Relaxed surfaces of Sr2Ni9B6 (R-3c)

Miller indices refer to the conventional cell with roughly a = 9.8 Å, c = 14.2 Å. A slab's termination, or an adsorbate's site, needn't be the most stable one. Unless it was free, the lattice is the bulk crystal's, which may come from another functional.

A (11-20) slab with B4Ni3Sr6 beyond the crystal's formula (34 B, 48 Ni and 16 Sr atoms), relaxed in r2SCAN:
98
Lattice="7.4103 0 0 1.9229 10.9716 0 0 0 30.0644" pbc="T T F"
Sr 7.004 3.227 7.603
Sr 3.284 3.735 7.692
Sr 5.562 7.006 8.046
Sr 8.916 9.905 8.094
B 5.251 1.988 9.452
B 1.327 5.705 9.573
B 5.209 10.707 9.619
Ni 5.202 0.145 9.832
Ni 3.322 1.751 9.786
B 2.391 7.043 9.829
Ni 1.342 3.713 9.884
Ni 6.853 5.264 9.945
B 4.161 9.391 9.868
Ni 7.919 7.461 10.054
Ni 6.06 8.993 10.11
Ni 1.474 0.247 10.183
Ni 7.028 1.855 10.202
Ni 4.97 3.67 10.191
Ni 3.177 5.269 10.182
Ni 4.203 7.465 10.443
Ni 2.364 8.978 10.484
B 5.067 5.598 10.905
B 6.132 6.965 10.88
B 7.851 9.478 10.862
B 8.928 10.872 10.895
B 1.675 2.108 11.033
B 2.999 3.352 11.017
Ni 7.01 8.217 12.249
Ni 0.615 1.049 12.38
Ni 4.03 4.444 12.371
Sr 4.851 1.382 12.517
Sr 7.152 4.047 12.57
Ni 5.351 6.488 12.722
Sr 2.101 6.757 12.694
Sr 4.447 9.639 12.7
Ni 8.635 9.974 12.704
Ni 2.324 2.753 12.869
B 6.413 7.577 14.112
B 7.595 8.873 14.104
B 0.277 0.186 14.219
B 3.269 3.951 14.25
B 4.39 5.294 14.219
B 1.398 1.538 14.252
Ni 6.323 5.653 14.834
Ni 4.401 7.271 14.814
Ni 2.184 9.184 14.804
Ni 7.667 10.806 14.811
Ni 6.949 1.948 14.987
Ni 5.122 3.533 15.009
Ni 3.25 1.953 15.056
Ni 1.423 3.538 15.077
Ni 3.972 10.804 15.23
Ni 2.627 5.651 15.253
Ni 8.11 7.273 15.261
Ni 5.894 9.186 15.25
B 3.982 0.192 15.846
B 5.102 1.534 15.815
B 6.974 3.948 15.813
B 8.094 5.3 15.845
B 2.699 7.584 15.961
B 3.882 8.881 15.952
Ni 6.048 2.733 17.196
Ni 4.943 9.969 17.343
Ni 1.659 6.483 17.36
Sr 5.848 6.818 17.364
Sr 8.194 9.7 17.371
Sr 1.219 1.439 17.494
Sr 3.52 4.104 17.547
Ni 4.342 1.042 17.694
Ni 7.757 4.437 17.684
Ni 3.285 8.24 17.815
B 5.373 2.134 19.048
B 6.697 3.378 19.031
B 1.367 5.585 19.169
B 2.444 6.98 19.202
B 4.163 9.493 19.185
B 5.228 10.86 19.159
Ni 7.931 7.479 19.581
Ni 6.091 8.992 19.621
Ni 5.195 0.217 19.883
Ni 3.401 1.816 19.874
Ni 1.343 3.631 19.862
Ni 6.898 5.239 19.881
Ni 4.235 7.465 19.954
Ni 2.375 8.996 20.011
Ni 1.519 0.222 20.119
Ni 7.029 1.773 20.18
Ni 3.17 5.341 20.232
B 6.134 7.067 20.196
B 7.904 9.414 20.236
Ni 5.05 3.735 20.279
B 5.086 5.751 20.445
B 8.968 10.752 20.492
B 3.12 3.497 20.612
Sr 1.379 6.552 21.97
Sr 4.733 9.451 22.018
Sr 5.087 1.75 22.372
Sr 1.367 2.259 22.462

A (11-20) slab with B6Ni3Sr6 beyond the crystal's formula (36 B, 48 Ni and 16 Sr atoms), relaxed in r2SCAN:
100
Lattice="7.4103 0 0 1.9229 10.9716 0 0 0 30.0644" pbc="T T F"
Sr 0.803 1.643 7.681
Sr 3.863 3.843 7.681
Sr 5.395 7.181 8.006
Sr 8.604 9.277 8.006
B 5.479 2.093 9.269
B 6.598 3.393 9.269
B 1.293 5.718 9.591
B 5.296 10.74 9.591
Ni 3.427 1.769 9.712
Ni 1.239 3.717 9.712
Ni 5.302 0.198 9.769
Ni 6.775 5.288 9.769
B 2.381 7.044 9.862
B 4.209 9.414 9.862
Ni 7.903 7.439 10.117
Ni 6.096 9.018 10.117
Ni 1.551 0.222 10.195
Ni 3.115 5.264 10.195
Ni 7.155 1.779 10.295
Ni 4.922 3.707 10.295
Ni 4.201 7.471 10.439
Ni 2.388 8.987 10.439
B 5.023 5.624 10.901
B 6.12 6.968 10.873
B 7.88 9.489 10.873
B 8.977 10.834 10.901
B 1.725 2.117 10.97
B 2.941 3.369 10.97
Ni 7 8.229 12.263
Ni 0.67 1.025 12.389
Ni 3.997 4.461 12.389
Sr 4.863 1.384 12.48
Sr 7.214 4.102 12.48
Ni 5.355 6.488 12.716
Sr 2.139 6.816 12.723
Sr 4.45 9.642 12.723
Ni 8.645 9.969 12.716
Ni 2.333 2.743 12.854
B 6.415 7.578 14.125
B 7.584 8.88 14.125
B 0.274 0.198 14.216
B 1.398 1.539 14.248
B 3.269 3.947 14.248
B 4.392 5.288 14.216
Ni 6.344 5.634 14.797
Ni 4.42 7.254 14.821
Ni 2.17 9.203 14.821
Ni 7.656 10.823 14.797
Ni 6.952 1.954 15.004
Ni 5.125 3.532 15.004
Ni 3.247 1.954 15.061
Ni 1.42 3.532 15.061
Ni 8.125 7.254 15.243
Ni 5.875 9.203 15.243
Ni 2.639 5.634 15.267
Ni 3.951 10.823 15.267
B 3.979 0.198 15.848
B 5.103 1.539 15.816
B 6.974 3.947 15.816
B 8.097 5.288 15.848
B 2.71 7.578 15.94
B 3.879 8.88 15.94
Ni 6.038 2.743 17.21
Ni 1.65 6.488 17.349
Sr 5.844 6.816 17.342
Sr 8.156 9.642 17.342
Ni 4.94 9.969 17.349
Sr 1.158 1.384 17.585
Sr 3.509 4.102 17.585
Ni 4.375 1.025 17.675
Ni 7.702 4.461 17.675
Ni 3.295 8.229 17.802
B 5.431 2.117 19.094
B 6.646 3.369 19.094
B 1.318 5.624 19.163
B 2.415 6.968 19.191
B 4.175 9.489 19.191
B 5.272 10.834 19.163
Ni 7.907 7.471 19.625
Ni 6.093 8.987 19.625
Ni 3.45 1.779 19.769
Ni 1.217 3.707 19.769
Ni 5.256 0.222 19.869
Ni 6.82 5.264 19.869
Ni 4.198 7.439 19.947
Ni 2.391 9.018 19.947
B 6.086 7.044 20.202
B 7.914 9.414 20.202
Ni 1.597 0.198 20.296
Ni 3.07 5.288 20.296
Ni 7.132 1.769 20.352
Ni 4.944 3.717 20.352
B 4.998 5.718 20.473
B 9.002 10.74 20.473
B 1.774 2.093 20.796
B 2.893 3.393 20.796
Sr 1.69 7.181 22.059
Sr 4.899 9.277 22.059
Sr 4.508 1.643 22.384
Sr 7.569 3.843 22.384

A (11-20) slab with B2Ni3Sr6 beyond the crystal's formula (32 B, 48 Ni and 16 Sr atoms), relaxed in r2SCAN:
96
Lattice="7.4103 0 0 1.9229 10.9716 0 0 0 30.0644" pbc="T T F"
Sr 4.238 2.173 7.603
Sr 7.839 3.313 7.603
Sr 5.241 6.552 8.11
Sr 8.758 9.906 8.11
B 1.381 5.702 9.614
B 5.208 10.756 9.614
B 2.428 7.033 9.853
B 4.161 9.424 9.853
Ni 5.163 0.295 9.959
Ni 3.227 1.748 10.005
Ni 1.44 3.737 10.005
Ni 6.914 5.191 9.959
Ni 7.929 7.447 10.021
Ni 6.071 9.011 10.021
Ni 1.422 0.251 10.177
Ni 3.245 5.235 10.177
Ni 7.013 1.992 10.283
Ni 5.064 3.494 10.283
Ni 4.233 7.473 10.473
Ni 2.356 8.984 10.473
B 6.161 6.922 10.825
B 7.838 9.535 10.825
B 5.116 5.504 10.874
B 8.883 10.953 10.874
B 1.592 2.134 11.099
B 3.074 3.352 11.099
Ni 7 8.229 12.187
Ni 0.591 1.06 12.42
Ni 4.076 4.426 12.42
Sr 4.893 1.404 12.615
Sr 7.184 4.082 12.615
Ni 5.344 6.499 12.68
Sr 2.101 6.766 12.668
Sr 4.489 9.692 12.668
Ni 8.656 9.958 12.68
Ni 2.333 2.743 12.921
B 6.398 7.588 14.051
B 7.602 8.869 14.051
B 0.306 0.153 14.238
B 4.361 5.333 14.238
B 1.428 1.51 14.281
B 3.239 3.976 14.281
Ni 6.289 5.694 14.828
Ni 4.367 7.309 14.79
Ni 2.222 9.148 14.79
Ni 7.71 10.763 14.828
Ni 6.958 1.94 14.955
Ni 5.119 3.546 14.955
Ni 3.252 1.94 15.109
Ni 1.414 3.546 15.109
Ni 2.584 5.694 15.237
Ni 4.005 10.763 15.237
Ni 8.073 7.309 15.275
Ni 5.927 9.148 15.275
B 4.011 0.153 15.826
B 5.133 1.51 15.783
B 6.944 3.976 15.783
B 8.066 5.333 15.826
B 2.693 7.588 16.013
B 3.896 8.869 16.013
Ni 6.038 2.743 17.143
Sr 1.188 1.404 17.449
Sr 3.479 4.082 17.449
Ni 1.639 6.499 17.384
Sr 5.806 6.766 17.396
Sr 8.194 9.692 17.396
Ni 4.951 9.958 17.384
Ni 4.296 1.06 17.644
Ni 7.781 4.426 17.644
Ni 3.295 8.229 17.877
B 5.297 2.134 18.966
B 6.779 3.352 18.966
B 1.411 5.504 19.191
B 2.456 6.922 19.239
B 4.133 9.535 19.239
B 5.178 10.953 19.191
Ni 7.938 7.473 19.592
Ni 6.061 8.984 19.592
Ni 3.308 1.992 19.782
Ni 1.358 3.494 19.782
Ni 5.127 0.251 19.887
Ni 6.95 5.235 19.887
Ni 4.224 7.447 20.043
Ni 2.366 9.011 20.043
Ni 1.458 0.295 20.105
Ni 6.932 1.748 20.06
Ni 5.145 3.737 20.06
Ni 3.209 5.191 20.105
B 6.133 7.033 20.211
B 7.866 9.424 20.211
B 5.086 5.702 20.45
B 8.913 10.756 20.45
Sr 1.536 6.552 21.955
Sr 5.053 9.906 21.955
Sr 0.533 2.173 22.462
Sr 4.133 3.313 22.462

A (11-20) slab with B6Ni3Sr4 beyond the crystal's formula (36 B, 48 Ni and 14 Sr atoms), relaxed in r2SCAN:
98
Lattice="7.4103 0 0 1.9229 10.9716 0 0 0 30.0644" pbc="T T F"
Sr 1.656 1.953 7.793
Sr 8.456 9.544 8.006
Sr 5.064 6.349 8.082
B 5.462 2.088 9.453
B 6.644 3.397 9.464
B 1.282 5.738 9.599
B 5.334 10.715 9.6
Ni 3.5 1.746 9.844
Ni 1.209 3.751 9.85
B 2.367 7.059 9.804
B 4.238 9.384 9.777
Ni 5.314 0.179 9.862
Ni 6.792 5.303 9.877
Ni 4.852 3.772 10.148
Ni 7.904 7.452 10.104
Ni 6.103 8.971 10.071
Ni 1.602 0.183 10.181
Ni 7.234 1.702 10.158
Ni 3.068 5.279 10.205
Ni 2.401 8.981 10.348
Ni 4.199 7.476 10.383
B 4.998 5.642 10.932
B 6.104 6.987 10.878
B 7.9 9.46 10.89
B 9.016 10.795 10.906
B 1.753 2.093 10.976
B 2.941 3.378 10.99
Ni 0.682 1.008 12.347
Ni 6.999 8.228 12.261
Ni 4.003 4.462 12.357
Sr 4.899 1.397 12.535
Sr 7.181 4.066 12.53
Ni 5.358 6.487 12.728
Sr 2.135 6.82 12.689
Sr 4.461 9.634 12.682
Ni 8.646 9.966 12.725
Ni 2.339 2.737 12.853
B 6.416 7.578 14.127
B 7.582 8.881 14.123
B 0.269 0.204 14.195
B 1.387 1.543 14.227
B 3.278 3.942 14.234
B 4.398 5.281 14.205
Ni 6.339 5.639 14.828
Ni 4.42 7.255 14.826
Ni 2.172 9.201 14.824
Ni 7.665 10.815 14.83
Ni 6.953 1.95 15.019
Ni 1.419 3.536 15.045
Ni 5.128 3.531 15.01
Ni 3.244 1.955 15.055
Ni 2.629 5.642 15.235
Ni 8.123 7.256 15.24
Ni 5.874 9.203 15.239
Ni 3.956 10.819 15.236
B 5.094 1.543 15.83
B 6.985 3.942 15.837
B 3.974 0.205 15.86
B 8.102 5.282 15.869
B 2.712 7.576 15.942
B 3.879 8.88 15.937
Ni 6.033 2.749 17.211
Ni 1.648 6.491 17.34
Ni 4.936 9.97 17.336
Sr 5.834 6.824 17.383
Sr 8.16 9.638 17.375
Sr 1.191 1.42 17.534
Sr 3.472 4.089 17.529
Ni 4.368 1.024 17.707
Ni 7.69 4.478 17.718
Ni 3.296 8.229 17.804
B 5.431 2.108 19.074
B 6.618 3.393 19.089
B 5.297 10.815 19.132
B 1.279 5.662 19.158
B 2.395 6.998 19.174
B 4.191 9.47 19.186
Ni 7.894 7.476 19.716
Ni 6.096 8.982 19.682
Ni 5.304 0.207 19.859
Ni 3.52 1.714 19.916
Ni 1.137 3.784 19.906
Ni 6.769 5.303 19.883
Ni 4.191 7.487 19.994
Ni 2.39 9.005 19.96
Ni 1.579 0.182 20.188
Ni 7.163 1.735 20.215
Ni 4.872 3.74 20.22
Ni 3.058 5.307 20.202
B 6.057 7.074 20.287
B 7.928 9.398 20.26
B 4.961 5.742 20.465
B 9.013 10.719 20.466
B 1.727 2.088 20.601
B 2.91 3.398 20.611
Sr 5.231 10.108 21.982
Sr 1.839 6.914 22.058
Sr 6.716 3.533 22.272

A (11-20) slab with B6Ni5Sr6 beyond the crystal's formula (36 B, 50 Ni and 16 Sr atoms), relaxed in r2SCAN:
102
Lattice="7.4103 0 0 1.9229 10.9716 0 0 0 30.0644" pbc="T T F"
Sr 4.086 3.812 7.547
Sr 1.031 1.619 7.682
Ni 4.387 0.849 7.928
Sr 5.312 7.363 7.941
Sr 8.477 9.478 8.01
B 5.499 2.033 9.13
B 6.618 3.375 9.25
B 5.278 10.756 9.403
B 1.286 5.72 9.533
Ni 1.227 3.725 9.711
Ni 6.749 5.301 9.687
Ni 3.354 1.823 9.82
B 2.372 7.048 9.795
B 4.206 9.446 9.832
Ni 5.291 0.205 10.005
Ni 3.117 5.253 10.132
Ni 7.894 7.444 10.068
Ni 6.084 9.041 10.134
Ni 1.54 0.227 10.22
Ni 7.135 1.795 10.295
Ni 4.939 3.672 10.259
Ni 4.198 7.466 10.399
Ni 2.386 8.986 10.398
B 6.118 6.962 10.838
B 5.016 5.614 10.865
B 7.898 9.464 10.908
B 1.688 2.141 11.004
B 2.901 3.411 11.012
B 8.996 10.83 10.956
Ni 7.008 8.204 12.25
Ni 0.648 1.046 12.411
Sr 7.244 4.172 12.447
Ni 4.005 4.463 12.362
Sr 4.908 1.473 12.585
Ni 5.348 6.491 12.686
Sr 2.176 6.858 12.684
Sr 4.496 9.696 12.706
Ni 8.647 9.963 12.743
Ni 2.323 2.752 12.877
B 6.402 7.582 14.106
B 7.576 8.881 14.121
B 0.284 0.19 14.238
B 3.266 3.953 14.241
B 4.385 5.297 14.198
B 1.408 1.53 14.271
Ni 6.33 5.646 14.785
Ni 4.412 7.267 14.801
Ni 2.184 9.195 14.832
Ni 7.672 10.807 14.835
Ni 6.957 1.954 14.997
Ni 5.128 3.538 14.985
Ni 3.244 1.948 15.079
Ni 1.415 3.532 15.067
Ni 2.622 5.65 15.229
Ni 8.111 7.262 15.233
Ni 5.882 9.19 15.263
Ni 3.965 10.811 15.279
B 5.106 1.532 15.824
B 6.964 3.956 15.793
B 8.088 5.296 15.826
B 3.987 0.189 15.866
B 2.719 7.577 15.944
B 3.893 8.876 15.958
Ni 6.048 2.734 17.187
Ni 1.648 6.494 17.321
Sr 5.799 6.761 17.358
Sr 8.118 9.599 17.381
Ni 4.947 9.967 17.379
Sr 3.464 4.012 17.479
Sr 1.127 1.314 17.617
Ni 4.366 1.023 17.702
Ni 7.723 4.44 17.654
Ni 3.287 8.254 17.814
B 5.471 2.074 19.053
B 6.683 3.345 19.061
B 1.298 5.627 19.108
B 2.397 6.993 19.157
B 4.177 9.495 19.226
B 5.278 10.844 19.199
Ni 7.909 7.471 19.666
Ni 6.096 8.991 19.666
Ni 3.432 1.814 19.806
Ni 1.237 3.691 19.77
Ni 6.831 5.259 19.845
Ni 5.255 0.233 19.933
Ni 4.21 7.416 19.93
Ni 2.4 9.013 19.996
Ni 3.081 5.281 20.059
Ni 5.017 3.663 20.244
B 6.088 7.011 20.233
B 7.922 9.409 20.269
Ni 1.623 0.185 20.378
Ni 7.145 1.761 20.353
B 9.009 10.737 20.531
B 5.016 5.701 20.661
B 1.754 2.111 20.815
B 2.873 3.453 20.934
Ni 3.984 4.637 22.136
Sr 1.817 6.979 22.054
Sr 4.982 9.095 22.123
Sr 7.34 3.866 22.383
Sr 4.286 1.674 22.517

A (11-20) slab with Sr8 beyond the crystal's formula (48 B, 72 Ni and 24 Sr atoms), relaxed in r2SCAN:
144
Lattice="12.2673 0 0 -5.6378 13.2551 0 0 0 26.0058" pbc="T T F"
Ni -1.409 3.314 7.797
Sr 8.645 1.321 8.006
Sr 0.804 5.307 8.006
Ni 8.646 7.578 7.957
Ni -4.835 12.305 7.957
Sr -0.904 8.553 8.101
Sr 4.714 11.33 8.101
Ni 11.682 1.017 8.188
Ni -2.233 5.611 8.188
Sr 5.732 7.864 8.16
Sr -1.922 12.019 8.16
Ni -4.228 9.941 8.283
Sr 2.22 2.048 8.482
Sr 7.228 4.58 8.482
B 11.195 2.453 9.506
B -1.747 4.175 9.506
B -2.868 6.94 9.653
B -3.61 8.581 9.661
B 7.42 11.301 9.661
B 6.679 12.943 9.653
B 2.227 9.134 9.921
B 1.584 10.749 9.921
B 6.043 0.382 10.07
B 3.406 6.246 10.07
Ni 10.453 0.504 10.187
Ni -1.005 6.123 10.187
Ni 1.626 7.205 10.18
Ni 2.185 12.678 10.18
B 5.347 1.959 10.278
B 4.102 4.668 10.278
Ni 3.92 8.173 10.266
Ni -0.11 11.71 10.266
Ni 6.891 9.476 10.409
Ni -3.08 10.407 10.409
Ni 0.442 1.486 10.472
Ni 9.007 5.142 10.472
Ni 4.124 0.462 10.583
Ni 7.304 1.832 10.594
Ni 2.144 4.795 10.594
Ni 5.325 6.166 10.583
Ni 7.555 7.107 10.551
Ni 0.388 9.31 10.583
Ni 3.422 10.573 10.583
Ni -3.744 12.775 10.551
Ni 9.559 2.768 10.654
Ni -0.111 3.859 10.654
Ni -1.848 8.332 10.721
Ni 5.659 11.551 10.721
Ni 3.626 2.84 10.845
Ni 5.822 3.787 10.845
B 5.777 8.025 11.335
B -1.967 11.858 11.335
B 8.884 0.827 11.422
B 2.315 1.344 11.375
B 1.609 2.941 11.385
B 7.84 3.687 11.385
B 7.133 5.284 11.375
B 0.564 5.801 11.422
B -0.058 7.453 11.415
B 5.075 9.624 11.352
B -1.264 10.259 11.352
B 3.868 12.43 11.415
Ni 3.066 0.002 12.736
Ni 6.382 6.626 12.736
Ni 8.412 2.26 12.798
Ni 1.037 4.367 12.798
Sr 2.653 8.293 12.833
Ni -0.604 8.87 12.783
Ni 4.415 11.013 12.783
Sr 1.157 11.589 12.833
Sr 11.491 1.682 12.994
Sr -2.042 4.946 12.994
Sr 8.672 8.309 13.012
Sr -4.861 11.574 13.012
Sr 5.472 1.666 13.173
Ni 2.214 2.242 13.223
Ni 7.234 4.385 13.223
Sr 3.976 4.962 13.173
Ni 5.593 8.888 13.207
Ni -1.782 10.995 13.207
Ni 0.247 6.63 13.27
Ni 3.563 13.253 13.27
B 2.761 0.826 14.591
B 6.687 5.802 14.591
B 6.065 7.455 14.584
B -0.504 7.972 14.631
B -1.21 9.569 14.621
B 5.021 10.314 14.621
B 4.314 11.911 14.631
B -2.255 12.428 14.584
B 8.596 1.397 14.671
B 7.894 2.996 14.653
B 1.555 3.631 14.653
B 0.852 5.23 14.671
Ni 0.808 9.468 15.161
Ni 3.003 10.415 15.161
Ni 0.971 1.704 15.285
Ni 8.478 4.923 15.285
Ni 3.207 2.682 15.423
Ni 6.241 3.945 15.423
Ni 1.305 7.089 15.423
Ni 4.485 8.46 15.412
Ni 6.74 9.396 15.352
Ni -2.929 10.487 15.352
Ni -0.675 11.423 15.412
Ni 2.506 12.793 15.423
Ni 10.373 0.48 15.455
Ni -0.925 6.148 15.455
Ni -2.377 8.113 15.534
Ni 6.188 11.769 15.534
Ni 9.709 2.848 15.597
Ni -0.261 3.779 15.597
Ni 6.739 1.545 15.74
Ni 2.709 5.082 15.74
B 2.528 8.587 15.727
B 1.283 11.296 15.727
Ni 4.445 0.577 15.826
Ni 5.003 6.05 15.826
Ni 7.634 7.132 15.819
Ni -3.823 12.751 15.819
B 3.224 7.009 15.936
B 0.587 12.874 15.936
B 5.045 2.507 16.085
B 4.403 4.121 16.085
B -0.791 1.954 16.345
B 10.239 4.674 16.345
B -0.049 0.312 16.353
B 9.498 6.316 16.353
B 8.376 9.081 16.499
B -4.566 10.802 16.499
Sr -0.599 8.676 17.524
Sr 4.409 11.207 17.524
Ni -1.409 3.314 17.723
Sr 8.551 1.236 17.845
Sr 0.897 5.391 17.845
Ni 8.863 7.645 17.818
Ni -5.052 12.238 17.818
Sr 1.915 1.925 17.905
Sr 7.533 4.702 17.905
Ni 11.465 0.95 18.049
Ni -2.016 5.678 18.049
Sr 5.826 7.948 18
Sr -2.015 11.935 18
Ni -4.228 9.941 18.209
